Relaxed structures: Pca21 ZrO2(100) on P43212 ZnP2(001)

1 cell of ZrO2(100) on 1 of ZnP2(001), with [010] along [100]; the film is strained by −0.5% and −1.0% in the plane and +0.7% along its normal. The learned potential PET-MAD placed the film on the substrate, for up to three pairs of terminations. DFT then relaxed up to 6 Å on each side of the interface, with the rest of the substrate held and the rest of the film rigid, and the same atoms of each slab alone.

The interface (28 O, 16 P, 8 Zn and 14 Zr atoms), relaxed in r2SCAN+rVV10:
66
Lattice="5.0366 0 0 0 5.0366 0 0 0 50.4" pbc="T T F"
P 3.63 1.012 7.015
Zn 2.032 4.403 7.423
P 0.034 0.035 8.41
P 2.632 2.392 8.365
P 0.971 1.59 9.608
Zn 4.339 3.268 9.755
Zn 1.743 0.681 11.607
P 3.431 4.037 11.761
P 2.56 2.422 12.99
P 4.995 4.94 12.955
P 4.124 1.519 14.184
Zn 0.775 3.2 14.338
Zn 3.2 0.775 16.199
P 1.519 4.124 16.353
P 2.422 2.56 17.547
P 4.94 4.995 17.582
P 4.043 3.436 18.783
Zn 0.674 1.737 18.928
Zn 3.302 4.373 20.798
P 1.544 0.954 20.944
P 2.442 2.606 22.071
P 0.034 0.074 22.255
Zn 4.23 1.989 23.421
P 1.041 3.507 23.417
O 3.407 2.368 25.234
O 0.938 0.35 25.619
Zr 2.046 3.739 26.066
Zr 4.539 1.296 26.557
O 0.561 2.979 27.112
O 3.186 4.929 27.308
O 3.18 2.461 27.907
O 0.443 0.509 28.361
Zr 4.443 3.785 28.867
Zr 2.071 1.313 29.205
O 1.079 3.076 29.768
O 3.43 0.022 30.195
O 3.449 2.553 30.515
O 1.1 0.599 31.005
Zr 2.086 3.802 31.542
Zr 4.429 1.284 31.87
O 0.378 3.12 32.407
O 3.061 0.036 32.937
O 3.06 2.554 33.13
O 0.379 0.601 33.66
Zr 4.43 3.802 34.195
Zr 2.086 1.283 34.527
O 1.099 3.116 35.063
O 3.452 0.025 35.593
O 3.453 2.544 35.784
O 1.1 0.599 36.315
Zr 2.086 3.802 36.851
Zr 4.429 1.284 37.18
O 0.378 3.12 37.716
O 3.067 0.041 38.195
O 3.074 2.558 38.509
O 0.407 0.548 38.937
Zr 4.439 3.83 39.529
Zr 2.056 1.292 39.825
O 0.984 2.975 40.446
O 3.377 0.045 40.783
O 3.364 2.559 41.307
O 0.957 0.382 41.573
Zr 2.038 3.866 42.273
Zr 4.472 1.29 42.439
O 0.711 2.698 43.214
O 3.281 0.019 43.395

The strained slab of Pca21 ZrO2(100) alone (28 O and 14 Zr atoms), relaxed in r2SCAN+rVV10:
42
Lattice="5.0366 0 0 0 5.0366 0 0 0 32" pbc="T T F"
O 3.223 2.566 6.969
O 0.76 0.219 7.157
Zr 2.031 3.839 7.915
Zr 4.465 1.384 8.084
O 0.516 2.931 8.788
O 3.145 0.067 9.046
O 3.132 2.594 9.579
O 0.483 0.495 9.919
Zr 4.45 3.846 10.534
Zr 2.064 1.346 10.83
O 1.063 3.101 11.42
O 3.427 0.072 11.847
O 3.439 2.595 12.164
O 1.089 0.634 12.645
Zr 2.075 3.837 13.181
Zr 4.418 1.32 13.51
O 0.367 3.155 14.046
O 3.049 0.072 14.577
O 3.049 2.589 14.769
O 0.368 0.636 15.299
Zr 4.418 3.838 15.835
Zr 2.075 1.319 16.166
O 1.088 3.152 16.702
O 3.441 0.061 17.233
O 3.442 2.579 17.424
O 1.089 0.634 17.954
Zr 2.075 3.837 18.491
Zr 4.418 1.32 18.819
O 0.367 3.155 19.355
O 3.055 0.076 19.835
O 3.063 2.593 20.149
O 0.396 0.583 20.577
Zr 4.428 3.865 21.169
Zr 2.045 1.328 21.465
O 0.973 3.011 22.085
O 3.366 0.081 22.422
O 3.353 2.594 22.947
O 0.946 0.417 23.212
Zr 2.027 3.902 23.913
Zr 4.46 1.326 24.078
O 0.699 2.733 24.854
O 3.27 0.054 25.035
